Relaxed structures from a DFT study of these cases:
- an O vacancy near the interface of amorphous SiO2 on amorphous InGaZnO4 (model 2)
- an O vacancy with added F near the interface of amorphous SiO2 on amorphous InGaZnO4 (model 2)

They can include metastable forms and reference structures, such as a clean host or a free molecule. Learned potentials proposed many of the starting structures, and made any amorphous part.

A periodic cell (FGa20In20O150Si35Zn20, charge +1), relaxed in r2SCAN:
246
Lattice="11 0 0 0 11 0 0 0 26.7144" pbc="T T T"
O 4.721 3.124 0.002
In 8.37 5.794 0.113
In 10.952 9.015 0.093
O 6.964 1.46 0.172
O 3.437 9.008 0.235
Zn 8.984 1.166 0.253
Zn 10.678 3.517 0.627
O 7.19 3.97 0.575
O 6.683 6.943 0.74
Zn 5.84 0.208 0.988
O 6.702 9.497 0.971
O 9.688 10.542 1.036
Ga 2.488 10.51 1.134
Zn 2.58 7.525 1.269
O 9.661 7.797 1.296
Zn 2.301 2.543 1.711
O 3.921 6.236 1.711
O 4.178 0.056 1.812
O 9.503 2.405 1.825
O 1.353 9.182 1.849
O 0.984 4.066 2.022
O 9.056 5.322 2.113
O 1.585 0.846 2.206
In 8.417 9.223 2.282
Zn 10.666 6.566 2.361
Zn 10.524 0.725 2.471
In 7.855 3.438 2.603
In 5.695 6.655 2.586
O 1.456 6.834 2.943
O 3.473 3.297 2.978
In 2.807 5.229 3.201
O 6.572 1.998 3.393
O 7.439 7.635 3.472
Ga 4.539 10.255 3.467
O 8.927 10.822 3.566
O 6.725 5.068 3.65
Ga 1.579 8.591 3.667
O 3.486 8.766 3.724
In 0.021 3.605 3.795
O 6.344 10.185 3.782
Ga 8.466 5.98 3.854
Zn 4.777 2.39 4.019
Zn 1.894 0.86 4.319
O 0.112 1.628 4.266
O 9.114 4.062 4.423
O 4.412 6.253 4.419
O 10.046 6.736 4.432
O 3.843 0.613 4.517
Ga 7.315 0.671 4.469
O 0.859 10.02 4.652
O 1.51 4.645 5.075
Zn 6.871 8.665 5.136
Zn 10.057 0.045 5.177
Ga 5.704 5.141 5.337
Ga 3.691 7.709 5.452
O 1.762 7.78 5.549
O 4.54 3.638 5.599
O 8.637 1.319 5.679
O 5.014 9 5.968
Ga 2.736 3.627 6.129
In 0.216 6.327 6.139
O 6.628 6.728 6.134
O 8.325 9.553 6.091
O 6.192 0.954 6.235
O 2.296 1.815 6.24
In 9.025 3.264 6.432
O 7.018 4.219 6.41
In 4.319 0.038 6.519
Ga 1.071 9.474 6.491
O 10.959 10.981 6.945
O 3.954 6.662 7.023
O 9.525 5.317 7.12
Zn 7.866 0.384 7.329
Zn 6.132 2.688 7.264
Ga 7.714 5.793 7.334
O 2.675 9.892 7.268
Ga 0.866 1.499 7.424
O 10.861 3.03 7.452
Zn 5.539 7.731 7.502
O 10.855 8.318 7.458
Ga 9.031 8.823 7.595
O 2.783 4.103 7.897
O 8.011 2.274 8.134
O 1.057 6.089 8.185
Ga 2.958 5.952 8.368
O 8.176 7.396 8.376
O 4.416 0.63 8.573
Zn 0.052 4.484 8.741
O 8.366 10.123 8.786
Zn 3.351 2.506 8.867
O 5.38 3.067 8.995
O 5.409 8.759 9.038
O 1.677 1.45 9.079
O 7.191 5.219 9.075
Ga 0.66 7.815 9.24
In 3.523 9.715 9.18
O 2.572 7.74 9.539
Ga 8.605 2.688 9.819
O 4.165 5.751 9.802
Ga 8.716 6.153 9.827
Ga 5.65 4.646 9.934
O 0.514 9.58 10.032
Zn 9.827 10.557 10.033
O 9.975 1.497 10.142
O 9.494 4.369 10.164
O 10.323 7.065 10.235
In 7.012 8.908 10.321
In 5.268 1.316 10.443
Ga 0.699 1.991 10.526
O 3.699 2.654 10.84
O 1.052 3.824 10.798
O 7.345 2.131 11.078
Ga 3.714 7.083 11.128
O 3.504 10.615 11.053
O 7.892 7.098 11.194
O 6.101 10.604 11.304
O 8.732 9.716 11.516
Ga 2.741 3.934 11.659
In 1.576 10.13 11.745
O 5.905 4.738 11.759
O 5.329 7.865 11.839
Zn 10.585 4.646 11.938
O 0.937 1.121 12.106
O 3.002 5.698 12.236
In 9.672 7.94 12.263
O 2.731 8.281 12.264
In 7.633 0.367 12.453
Zn 6.937 3.375 12.65
O 10.828 6.299 12.821
In 6.716 6.403 12.794
In 4.41 9.64 12.759
Zn 1.494 7.072 13.202
O 0.335 9.061 13.303
O 2.607 3.44 13.426
O 6.223 1.818 13.463
O 8.119 4.705 13.487
O 10.363 3.411 13.585
O 8.209 7.569 13.847
O 2.465 10.506 13.787
O 8.996 0.685 13.855
In 1.008 2.091 13.932
O 5.654 10.463 14.163
In 3.498 5.104 14.269
O 5.309 6.26 14.409
Si 9.19 4.05 14.549
Si 1.166 9.869 14.486
Si 5.66 0.977 14.743
O 0.202 0.096 14.987
O 2.214 6.54 15.09
O 4.206 1.546 15.183
Si 9.556 10.976 15.16
O 8.302 3.009 15.421
Si 8.228 8.093 15.386
O 9.055 9.47 15.363
O 4.066 8.281 15.605
O 9.891 4.975 15.69
Si 5.341 7.281 15.712
O 1.74 2.484 15.766
O 6.658 8.168 15.803
O 1.469 8.941 15.758
O 6.631 1.123 16.04
Si 3.277 2.446 16.13
O 3.98 4.021 16.123
Si 2.567 7.807 16.071
O 9.229 0.798 16.503
Si 8.003 1.848 16.508
O 8.923 7.182 16.503
Si 9.487 5.777 17.041
O 5.117 6.274 16.956
Si 4.7 4.793 17.432
O 3.402 2.034 17.674
O 2.6 7.588 17.652
O 5.978 3.977 17.892
O 8.369 5.025 17.941
O 7.963 2.417 18.012
O 10.747 6.049 18.019
O 1.04 0.812 18.287
Si 7.455 3.844 18.55
O 3.643 4.87 18.625
Si 2.26 1.797 18.781
O 10.484 9.639 18.845
O 8.04 9.28 19.067
Si 2.596 7.911 19.24
Si 0.059 0.086 19.349
O 1.545 3.154 19.273
Si 10.908 6.429 19.597
O 2.913 9.453 19.575
O 1.188 7.387 19.805
O 9.838 0.994 19.941
Si 9.378 8.932 19.886
O 3.102 1.072 19.966
O 3.721 7.063 20.015
Si 3.807 5.464 20.138
O 9.667 7.346 20.1
O 7.407 3.866 20.167
O 0.101 5.044 20.437
Si 2.593 10.672 20.595
Si 1.296 3.96 20.653
O 5.256 5.18 20.705
O 0.983 10.784 20.67
O 2.649 4.78 21.029
O 9.603 9.79 21.286
Si 9.308 0.418 21.378
Si 6.486 4.425 21.388
F 7.245 8.779 21.434
O 7.693 0.421 21.621
O 1.019 2.839 21.785
O 3.171 10.531 22.067
O 5.849 3.216 22.271
O 7.258 5.477 22.308
Si 7.167 10.065 22.365
O 10.043 1.249 22.564
O 5.618 10.051 22.708
Si 0.318 2.125 23.052
Si 4.267 10.722 23.215
O 9.584 5.216 23.388
O 8.604 7.54 23.377
Si 8.169 5.987 23.54
O 4.641 1.242 23.588
Si 5.244 2.732 23.67
O 8.036 9.989 23.733
O 1.251 1.183 24.02
O 0.013 3.302 24.102
O 3.954 3.575 24.24
O 0.993 5.763 24.326
Si 8.852 8.753 24.406
Si 10.675 4.819 24.472
O 3.697 9.966 24.517
O 6.43 2.881 24.786
O 3.138 7.334 24.875
O 10.344 9.085 24.854
O 7.51 5.715 24.966
Si 3.896 8.661 25.44
Si 2.005 6.313 25.459
O 5.495 8.387 25.488
Si 1.146 1.265 25.647
Si 3.44 3.554 25.771
O 8.09 8.357 25.809
O 10.156 4.858 26.037
O 2.741 4.968 26.094
O 2.328 2.376 26.209
O 10.751 1.819 26.256
O 1.488 10.821 26.297
Si 6.336 2.921 26.405
O 1.206 7.107 26.624
Si 6.673 8.304 26.563

A periodic cell (FGa20In20O150Si35Zn20, charge +1), relaxed in r2SCAN:
246
Lattice="11 0 0 0 11 0 0 0 26.7144" pbc="T T T"
In 8.381 5.735 0.051
In 0.004 9.073 0.092
O 3.524 9.06 0.148
Zn 9.02 1.193 0.235
O 6.983 1.453 0.174
Zn 10.743 3.53 0.617
O 7.24 3.945 0.554
O 6.752 6.895 0.766
Zn 5.881 0.139 0.915
O 6.806 9.469 0.919
Ga 2.569 10.528 1.114
O 9.737 10.594 1.051
Zn 2.658 7.579 1.225
O 9.763 7.891 1.36
Zn 2.366 2.558 1.701
O 3.959 6.264 1.688
O 4.248 0.055 1.804
O 9.551 2.431 1.808
O 1.458 9.199 1.832
O 1.036 4.08 2.02
O 9.094 5.353 2.081
O 1.649 0.86 2.201
Zn 10.71 6.576 2.349
In 8.466 9.248 2.305
Zn 10.571 0.757 2.468
In 7.897 3.448 2.594
In 5.728 6.664 2.588
O 1.497 6.853 2.926
O 3.522 3.322 2.977
In 2.836 5.251 3.171
O 6.618 2.028 3.417
O 7.471 7.649 3.472
Ga 4.59 10.265 3.467
O 6.762 5.077 3.638
Ga 1.632 8.602 3.648
O 8.97 10.858 3.566
O 3.54 8.772 3.725
In 0.063 3.62 3.79
Ga 8.502 5.997 3.826
O 6.397 10.194 3.77
Zn 4.814 2.4 4.017
O 0.148 1.636 4.245
Zn 1.934 0.862 4.306
O 9.15 4.07 4.403
O 4.439 6.253 4.41
O 10.079 6.737 4.426
O 3.886 0.621 4.513
Ga 7.346 0.688 4.476
O 0.899 10.026 4.634
O 1.542 4.659 5.065
Zn 6.903 8.668 5.137
Zn 10.085 0.047 5.177
Ga 5.737 5.143 5.321
Ga 3.725 7.713 5.449
O 1.795 7.787 5.539
O 4.576 3.641 5.604
O 8.668 1.322 5.69
O 5.051 9.005 5.967
Ga 2.765 3.638 6.113
In 0.244 6.335 6.129
O 6.644 6.732 6.126
O 8.365 9.56 6.075
O 6.217 0.958 6.235
O 2.318 1.825 6.219
In 9.043 3.271 6.418
O 7.049 4.224 6.395
In 4.349 0.036 6.52
Ga 1.102 9.473 6.475
O 10.992 10.982 6.927
O 3.97 6.673 7.025
O 9.547 5.32 7.119
Zn 7.883 0.4 7.337
Zn 6.142 2.704 7.252
Ga 7.735 5.8 7.321
O 2.701 9.895 7.26
Ga 0.887 1.508 7.4
O 10.878 3.034 7.433
O 10.877 8.325 7.448
Zn 5.563 7.731 7.503
Ga 9.054 8.832 7.587
O 2.803 4.109 7.881
O 8.013 2.291 8.131
O 1.065 6.091 8.179
Ga 2.964 5.957 8.36
O 8.192 7.404 8.358
O 4.43 0.629 8.576
Zn 0.029 4.497 8.719
O 8.372 10.125 8.779
Zn 3.36 2.511 8.852
O 5.386 3.072 8.985
O 5.414 8.757 9.039
O 1.69 1.45 9.059
O 7.179 5.241 9.057
Ga 0.658 7.817 9.235
In 3.53 9.716 9.181
O 2.568 7.748 9.542
Ga 8.594 2.692 9.822
O 4.15 5.748 9.808
Ga 8.704 6.164 9.819
Ga 5.646 4.654 9.919
O 0.496 9.578 10.03
Zn 9.815 10.566 10.047
O 9.971 1.504 10.116
O 9.479 4.376 10.154
O 10.319 7.063 10.229
In 7.011 8.921 10.319
In 5.268 1.326 10.444
Ga 0.699 1.989 10.495
O 3.692 2.654 10.824
O 1.041 3.819 10.787
O 7.339 2.131 11.089
Ga 3.691 7.077 11.136
O 3.487 10.606 11.057
O 7.873 7.104 11.183
O 6.082 10.606 11.31
O 8.714 9.724 11.524
Ga 2.733 3.931 11.645
O 5.9 4.731 11.741
In 1.56 10.112 11.742
Zn 10.573 4.655 11.916
O 5.304 7.862 11.85
O 0.908 1.104 12.073
O 2.98 5.689 12.242
In 9.65 7.937 12.258
O 2.707 8.271 12.273
In 7.596 0.368 12.475
Zn 6.919 3.378 12.664
O 10.799 6.298 12.822
In 6.681 6.399 12.784
In 4.387 9.636 12.766
Zn 1.47 7.059 13.205
O 0.309 9.046 13.303
O 2.587 3.409 13.403
O 6.158 1.833 13.468
O 8.083 4.726 13.497
O 10.338 3.454 13.581
O 9.001 0.722 13.826
O 8.168 7.562 13.831
O 2.436 10.494 13.787
In 0.947 2.089 13.877
O 5.623 10.474 14.172
In 3.446 5.064 14.283
O 5.267 6.21 14.407
Si 1.139 9.852 14.488
Si 9.168 4.085 14.553
Si 5.602 0.991 14.754
O 0.167 0.069 14.988
O 2.17 6.512 15.098
Si 9.522 10.984 15.135
O 4.14 1.521 15.22
O 8.956 9.497 15.311
O 8.287 3.015 15.395
Si 8.177 8.095 15.362
O 4.033 8.236 15.617
O 1.632 2.484 15.713
O 9.844 5.005 15.72
Si 5.296 7.221 15.714
O 6.612 8.115 15.805
O 1.446 8.923 15.761
O 6.591 1.155 16.037
Si 3.153 2.399 16.137
Si 2.53 7.775 16.082
O 3.869 3.969 16.158
O 9.182 0.79 16.481
Si 7.979 1.863 16.485
O 8.91 7.239 16.498
O 5.067 6.207 16.955
Si 9.403 5.815 17.061
Si 4.634 4.731 17.441
O 3.147 1.919 17.661
O 2.56 7.55 17.664
O 5.906 3.878 17.858
O 8.213 5.074 17.872
O 7.981 2.437 17.988
O 10.584 6.087 18.129
O 0.714 0.781 18.401
Si 7.392 3.839 18.512
O 3.615 4.812 18.661
Si 2.002 1.745 18.786
O 9.925 9.7 19.171
O 1.382 3.163 19.251
Si 2.548 7.902 19.251
Si 10.823 0.021 19.538
O 2.965 9.425 19.574
Si 10.833 6.486 19.691
O 1.083 7.5 19.78
O 2.88 1.061 19.963
O 7.365 3.871 20.119
O 3.599 6.997 20.055
Si 3.772 5.408 20.174
O 9.612 7.344 20.345
O 9.806 1 20.36
O 0.108 5.105 20.511
Si 9.271 8.924 20.487
O 0.916 10.543 20.639
Si 2.515 10.617 20.587
Si 1.235 3.942 20.662
O 5.24 5.203 20.737
O 7.673 9.129 20.699
O 2.638 4.668 21.05
Si 6.499 4.443 21.37
Si 9.361 0.384 21.819
O 0.927 2.799 21.77
O 9.832 9.784 21.791
O 7.753 0.278 21.958
O 5.534 10.191 22.144
O 3.036 10.585 22.089
O 7.375 5.468 22.225
Si 7.052 9.633 22.197
O 5.89 3.241 22.271
F 6.565 8.084 22.54
O 10.043 1.341 22.937
Si 4.33 10.717 23.029
Si 0.416 2.182 23.165
O 9.592 4.968 23.405
O 8.954 7.392 23.432
O 4.713 1.206 23.529
Si 8.261 5.908 23.494
Si 5.283 2.696 23.645
O 7.831 9.722 23.72
O 1.381 1.198 24.049
O 0.394 3.416 24.204
O 3.979 3.527 24.218
O 0.94 5.956 24.298
Si 8.893 8.687 24.399
O 3.953 9.906 24.376
Si 10.759 4.856 24.484
O 6.454 2.851 24.778
O 3.194 7.353 24.828
O 7.525 5.67 24.893
O 10.298 9.276 24.882
Si 2.03 6.383 25.413
Si 4.014 8.653 25.369
O 5.583 8.282 25.499
Si 1.212 1.285 25.665
Si 3.465 3.577 25.743
O 8.193 8.181 25.813
O 10.219 4.89 26.043
O 2.721 4.987 26.003
O 10.796 1.838 26.235
O 2.385 2.389 26.257
O 1.538 10.833 26.303
Si 6.355 2.91 26.39
O 1.266 7.18 26.603
Si 6.762 8.234 26.559
O 4.752 3.189 26.705

A periodic cell (FGa20In20O150Si35Zn20, net moment 1 μB), relaxed in r2SCAN:
246
Lattice="11 0 0 0 11 0 0 0 26.7144" pbc="T T T"
In 10.994 9.054 0.023
In 8.432 5.77 0.076
O 3.528 9.058 0.137
Zn 9.053 1.16 0.229
O 7.007 1.44 0.152
O 7.287 3.938 0.518
Zn 10.762 3.505 0.623
O 6.739 6.896 0.728
O 6.835 9.477 0.899
Zn 5.924 0.164 0.994
O 9.767 10.545 0.989
Ga 2.56 10.51 1.115
Zn 2.664 7.57 1.232
O 9.742 7.804 1.25
Zn 2.386 2.538 1.742
O 3.969 6.256 1.68
O 4.25 0.037 1.794
O 9.562 2.402 1.785
O 1.445 9.172 1.812
O 1.047 4.064 2.026
O 9.099 5.325 2.087
O 1.646 0.841 2.167
Zn 10.714 6.567 2.336
In 8.516 9.222 2.26
Zn 10.586 0.721 2.449
In 7.912 3.43 2.575
In 5.738 6.655 2.577
O 1.494 6.83 2.929
O 3.569 3.334 2.96
In 2.85 5.244 3.174
O 6.619 1.994 3.353
O 7.485 7.636 3.444
Ga 4.575 10.257 3.466
O 8.953 10.811 3.534
O 6.764 5.062 3.628
Ga 1.634 8.586 3.635
O 3.539 8.753 3.705
In 0.074 3.608 3.799
Ga 8.505 5.977 3.828
O 6.377 10.183 3.75
Zn 4.837 2.39 4.021
O 0.17 1.635 4.25
Zn 1.928 0.826 4.275
Ga 7.374 0.66 4.423
O 9.155 4.067 4.396
O 4.449 6.253 4.405
O 10.077 6.74 4.414
O 3.872 0.624 4.489
O 0.923 10.01 4.615
Zn 10.094 0.087 5.149
O 1.554 4.641 5.071
Zn 6.896 8.674 5.105
Ga 5.74 5.138 5.317
Ga 3.726 7.71 5.446
O 1.798 7.773 5.535
O 8.64 1.339 5.643
O 4.579 3.639 5.596
O 5.04 9.008 5.956
Ga 2.775 3.616 6.124
In 0.253 6.331 6.111
O 6.657 6.728 6.111
O 8.316 9.567 6.09
O 6.183 0.962 6.223
O 2.366 1.798 6.272
In 9.038 3.242 6.406
O 7.05 4.221 6.395
In 4.313 0.067 6.507
Ga 1.094 9.475 6.458
O 10.989 10.965 6.928
O 3.981 6.669 7.022
O 9.557 5.305 7.112
Zn 7.862 0.386 7.283
Zn 6.15 2.688 7.251
Ga 7.741 5.791 7.312
O 2.698 9.877 7.252
Ga 0.893 1.481 7.404
O 10.891 3.016 7.407
O 10.871 8.312 7.432
Zn 5.576 7.74 7.479
Ga 9.052 8.834 7.57
O 2.81 4.109 7.886
O 8.042 2.268 8.124
O 1.068 6.089 8.171
O 8.206 7.397 8.348
Ga 2.972 5.947 8.352
O 4.426 0.61 8.578
Zn 10.995 4.503 8.658
O 8.37 10.121 8.776
Zn 3.341 2.497 8.851
O 5.404 3.059 8.989
O 5.418 8.725 9.045
O 1.669 1.426 9.077
O 7.187 5.241 9.055
Ga 0.658 7.805 9.214
In 3.543 9.703 9.161
O 2.571 7.739 9.538
Ga 8.598 2.691 9.805
O 4.159 5.742 9.806
Ga 8.71 6.166 9.807
Ga 5.651 4.64 9.905
O 0.491 9.562 10.02
Zn 9.827 10.569 10.013
O 9.489 4.376 10.141
O 9.96 1.501 10.158
O 10.329 7.053 10.229
In 7.036 8.942 10.285
In 5.279 1.337 10.412
Ga 0.693 1.987 10.505
O 3.688 2.628 10.832
O 1.045 3.804 10.829
O 3.487 10.581 11.046
O 7.351 2.145 11.096
Ga 3.693 7.072 11.122
O 7.878 7.115 11.171
O 6.09 10.615 11.299
O 8.727 9.731 11.515
Ga 2.745 3.906 11.648
O 5.91 4.731 11.736
In 1.564 10.103 11.72
Zn 10.582 4.669 11.9
O 5.298 7.854 11.859
O 0.908 1.09 12.083
O 2.982 5.676 12.233
In 9.659 7.938 12.236
O 2.701 8.256 12.268
In 7.623 0.388 12.435
Zn 6.922 3.381 12.666
In 4.393 9.637 12.743
O 10.777 6.292 12.847
In 6.686 6.404 12.761
Zn 1.466 7.033 13.162
O 0.304 9.057 13.284
O 2.611 3.398 13.419
O 6.171 1.832 13.479
O 8.079 4.726 13.529
O 10.345 3.46 13.595
O 8.985 0.704 13.842
O 8.168 7.565 13.823
O 2.445 10.487 13.782
In 0.956 2.094 13.869
O 5.597 10.469 14.18
In 3.464 5.065 14.259
O 5.283 6.202 14.403
Si 1.142 9.848 14.465
Si 9.18 4.088 14.568
Si 5.606 0.983 14.752
O 0.174 0.061 14.985
O 2.172 6.494 15.079
Si 9.533 10.964 15.134
O 4.155 1.527 15.252
O 8.988 9.47 15.331
O 8.31 3.009 15.417
Si 8.174 8.088 15.352
O 4.032 8.229 15.595
O 1.627 2.469 15.718
Si 5.303 7.226 15.695
O 1.44 8.909 15.74
O 9.856 4.999 15.753
O 6.606 8.138 15.789
O 6.604 1.132 16.035
Si 2.528 7.764 16.043
Si 3.147 2.405 16.141
O 3.856 3.981 16.163
O 9.194 0.764 16.486
Si 7.993 1.837 16.476
O 8.859 7.212 16.507
O 5.089 6.218 16.948
Si 9.403 5.815 17.084
Si 4.659 4.735 17.419
O 2.563 7.532 17.627
O 3.119 1.941 17.677
O 5.936 3.868 17.795
O 8.251 5.043 17.92
O 7.987 2.396 17.99
O 10.562 6.158 18.163
O 0.656 0.836 18.42
Si 7.398 3.802 18.497
O 3.684 4.818 18.675
Si 1.958 1.792 18.788
Si 2.584 7.924 19.198
O 9.747 9.826 19.249
O 1.384 3.226 19.262
O 2.97 9.464 19.487
Si 10.767 0.079 19.562
Si 10.857 6.554 19.717
O 1.14 7.524 19.773
O 2.803 1.084 19.976
O 3.674 7.056 19.997
O 7.318 3.802 20.101
Si 3.833 5.467 20.163
O 9.874 1.149 20.418
O 9.691 7.453 20.412
O 0.13 5.168 20.534
Si 2.478 10.608 20.536
Si 9.207 8.995 20.58
O 0.876 10.474 20.592
Si 1.274 4.018 20.672
O 5.293 5.276 20.762
O 7.609 8.929 20.882
O 2.673 4.764 21.034
Si 6.504 4.411 21.366
O 1.027 2.879 21.797
O 9.711 9.955 21.838
Si 9.418 0.575 21.879
O 3.058 10.533 22.015
O 7.792 0.788 22.064
O 5.538 10 22.148
O 5.832 3.236 22.243
O 7.471 5.342 22.221
Si 6.819 9.066 22.298
F 6.222 7.647 22.666
O 10.19 1.43 23.005
Si 4.33 10.65 22.986
Si 0.571 2.254 23.207
O 4.789 1.131 23.406
O 9.686 4.929 23.415
O 8.902 7.348 23.358
Si 8.324 5.818 23.505
Si 5.289 2.638 23.622
O 7.732 9.591 23.558
O 1.516 1.234 24.06
O 3.964 3.414 24.212
O 0.566 3.472 24.258
O 0.976 6.007 24.28
Si 8.857 8.651 24.331
O 3.91 9.891 24.34
Si 10.838 4.873 24.515
O 6.461 2.804 24.745
O 3.247 7.341 24.81
O 10.244 9.273 24.8
O 7.604 5.602 24.905
Si 2.078 6.385 25.402
Si 4.015 8.663 25.369
O 5.596 8.34 25.467
Si 1.26 1.276 25.677
Si 3.488 3.547 25.749
O 8.161 8.174 25.745
O 2.758 4.974 25.961
O 10.282 4.903 26.06
O 10.829 1.832 26.196
O 2.424 2.369 26.297
O 1.553 10.804 26.272
Si 6.395 2.902 26.366
Si 6.762 8.247 26.544
O 1.304 7.186 26.576
O 4.797 3.201 26.685

A periodic cell (FGa20In20O150Si35Zn20, net moment 1 μB), relaxed in r2SCAN:
246
Lattice="11 0 0 0 11 0 0 0 26.7144" pbc="T T T"
O 6.949 1.456 0.075
In 8.37 5.775 0.078
In 10.979 9.051 0.109
Zn 8.985 1.149 0.225
O 3.511 9.03 0.176
O 7.207 3.957 0.509
Zn 10.692 3.503 0.626
O 6.707 6.925 0.751
O 6.787 9.506 0.923
Zn 5.88 0.197 0.966
O 9.714 10.558 1.019
Ga 2.535 10.512 1.131
Zn 2.641 7.553 1.266
O 9.725 7.827 1.332
O 3.952 6.236 1.697
O 4.223 0.049 1.798
O 9.49 2.399 1.777
Zn 2.308 2.542 1.76
O 1.433 9.17 1.841
O 0.982 4.069 2.026
O 9.051 5.33 2.084
O 1.604 0.833 2.182
In 8.471 9.242 2.294
Zn 10.698 6.555 2.359
Zn 10.532 0.741 2.463
In 7.867 3.446 2.579
In 5.71 6.673 2.599
O 3.504 3.322 2.979
O 1.481 6.829 2.959
In 2.836 5.246 3.205
O 6.584 1.996 3.35
O 7.457 7.643 3.47
Ga 4.561 10.265 3.468
O 6.735 5.07 3.64
O 8.926 10.827 3.564
Ga 1.622 8.588 3.662
O 3.531 8.758 3.719
In 0.05 3.626 3.824
Ga 8.48 5.985 3.835
O 6.36 10.19 3.771
Zn 4.803 2.395 4.021
Zn 1.904 0.832 4.277
O 0.146 1.65 4.257
Ga 7.348 0.679 4.441
O 9.124 4.075 4.4
O 4.43 6.264 4.425
O 10.062 6.729 4.424
O 3.852 0.626 4.494
O 0.908 10.018 4.635
O 1.536 4.651 5.09
Zn 6.878 8.687 5.131
Zn 10.076 0.102 5.167
Ga 5.723 5.147 5.335
Ga 3.718 7.722 5.468
O 4.559 3.65 5.593
O 1.791 7.784 5.555
O 8.622 1.358 5.656
O 5.027 9.019 5.982
Ga 2.761 3.623 6.138
In 0.242 6.345 6.124
O 6.643 6.737 6.126
O 8.302 9.581 6.112
O 6.17 0.973 6.23
O 2.357 1.805 6.276
In 9.028 3.256 6.415
O 7.034 4.23 6.409
In 4.298 0.081 6.515
Ga 1.084 9.492 6.477
O 10.975 10.98 6.945
O 3.979 6.678 7.04
O 9.549 5.315 7.117
Zn 7.857 0.395 7.295
Zn 6.149 2.691 7.269
Ga 7.731 5.799 7.32
O 2.686 9.893 7.272
Ga 0.888 1.492 7.413
O 10.89 3.03 7.407
O 10.865 8.327 7.447
Zn 5.571 7.751 7.504
Ga 9.046 8.846 7.586
O 2.804 4.118 7.899
O 8.043 2.278 8.132
O 1.069 6.106 8.18
Ga 2.971 5.956 8.369
O 8.199 7.405 8.35
O 4.434 0.62 8.589
Zn 0.006 4.513 8.66
O 8.374 10.134 8.796
Zn 3.348 2.508 8.866
O 5.402 3.069 9.002
O 1.677 1.435 9.079
O 7.189 5.247 9.067
O 5.422 8.737 9.071
Ga 0.666 7.822 9.226
In 3.546 9.719 9.177
O 2.577 7.753 9.553
Ga 8.61 2.711 9.806
O 4.161 5.754 9.821
Ga 8.71 6.183 9.809
Ga 5.653 4.65 9.92
O 0.509 9.576 10.041
Zn 9.847 10.587 10.017
O 9.504 4.396 10.13
O 9.973 1.521 10.161
O 10.328 7.073 10.228
In 7.043 8.966 10.308
In 5.282 1.343 10.432
Ga 0.709 2.003 10.508
O 3.693 2.637 10.847
O 1.069 3.821 10.816
O 7.363 2.17 11.093
Ga 3.705 7.094 11.137
O 3.515 10.599 11.065
O 7.883 7.138 11.17
O 6.118 10.638 11.334
O 8.754 9.757 11.528
Ga 2.763 3.93 11.655
In 1.588 10.112 11.743
O 5.906 4.747 11.752
Zn 10.611 4.708 11.868
O 5.31 7.875 11.882
O 0.931 1.098 12.079
O 2.994 5.698 12.246
In 9.673 7.958 12.235
O 2.725 8.28 12.285
In 7.675 0.428 12.437
Zn 6.948 3.407 12.664
O 10.797 6.32 12.834
In 6.694 6.424 12.768
In 4.425 9.665 12.774
Zn 1.477 7.068 13.19
O 0.334 9.052 13.324
O 2.625 3.419 13.426
O 6.216 1.848 13.48
O 10.386 3.497 13.545
O 8.124 4.773 13.473
O 9.079 0.825 13.795
O 8.161 7.617 13.806
O 2.468 10.503 13.799
In 0.965 2.113 13.854
O 5.637 10.491 14.221
In 3.481 5.085 14.268
O 5.315 6.193 14.438
Si 9.233 4.15 14.512
Si 1.173 9.858 14.496
Si 5.653 1.017 14.765
O 0.192 0.061 15.001
Si 9.55 0.052 15.104
O 2.201 6.526 15.084
O 4.194 1.56 15.236
O 8.851 9.62 15.248
Si 8.201 8.161 15.325
O 8.359 3.089 15.378
O 4.084 8.233 15.637
O 1.633 2.442 15.709
O 9.947 5.083 15.655
Si 5.334 7.201 15.744
O 1.5 8.939 15.779
O 6.673 8.055 15.876
O 6.655 1.22 16.043
Si 3.156 2.4 16.125
Si 2.571 7.775 16.07
O 3.824 3.988 16.176
O 9.105 7.382 16.398
O 9.243 0.858 16.462
Si 8.049 1.937 16.461
Si 9.467 5.922 16.962
O 5.04 6.205 16.988
Si 4.642 4.71 17.436
O 8.162 5.209 17.589
O 2.582 7.489 17.649
O 3.148 1.915 17.653
O 5.951 3.864 17.746
O 8.089 2.554 17.958
O 10.533 6.132 18.163
Si 7.452 3.976 18.348
O 0.731 0.738 18.404
O 3.721 4.715 18.736
Si 2.006 1.725 18.772
Si 2.612 7.839 19.231
O 1.385 3.138 19.259
O 9.845 9.743 19.28
O 3.029 9.369 19.528
Si 10.849 0.012 19.571
Si 10.848 6.5 19.719
O 1.158 7.437 19.791
O 2.887 1.023 19.936
O 7.468 4.229 19.941
F 6.796 6.679 19.878
O 3.682 6.941 20.034
Si 3.792 5.348 20.234
O 9.936 1.107 20.368
O 0.072 5.082 20.495
O 9.705 7.399 20.461
Si 2.563 10.562 20.532
Si 9.287 8.961 20.638
O 0.965 10.445 20.615
Si 1.211 3.93 20.66
Si 6.742 5.397 20.802
O 5.174 5.063 20.997
O 7.701 9.022 21.02
O 2.585 4.695 21.06
Si 9.385 0.572 21.806
O 0.95 2.802 21.788
O 7.761 0.523 21.891
O 9.826 9.963 21.859
O 3.186 10.524 21.994
O 5.501 2.88 22.097
O 7.386 5.651 22.222
Si 7.227 10.009 22.248
O 5.634 9.868 22.34
O 10.013 1.489 22.971
Si 4.366 10.543 23.068
Si 0.438 2.233 23.203
O 9.611 5.001 23.395
O 8.92 7.457 23.417
Si 8.297 5.954 23.518
O 4.854 0.986 23.621
Si 5.157 2.567 23.663
O 7.825 9.748 23.741
O 1.361 1.194 24.06
O 3.816 3.318 24.22
O 0.449 3.468 24.229
O 0.928 5.992 24.317
O 3.786 9.773 24.344
Si 8.89 8.725 24.424
Si 10.757 4.882 24.505
O 6.364 2.92 24.705
O 7.551 5.697 24.896
O 3.243 7.246 24.9
O 10.304 9.28 24.89
Si 3.987 8.597 25.415
Si 2.021 6.338 25.459
O 5.586 8.349 25.47
Si 1.168 1.235 25.684
Si 3.392 3.492 25.771
O 8.171 8.214 25.817
O 2.671 4.911 26.005
O 10.197 4.888 26.049
O 10.751 1.816 26.203
O 2.336 2.32 26.308
Si 6.328 2.929 26.338
O 1.511 10.783 26.297
O 1.263 7.143 26.636
Si 6.744 8.276 26.566
O 4.723 3.16 26.68
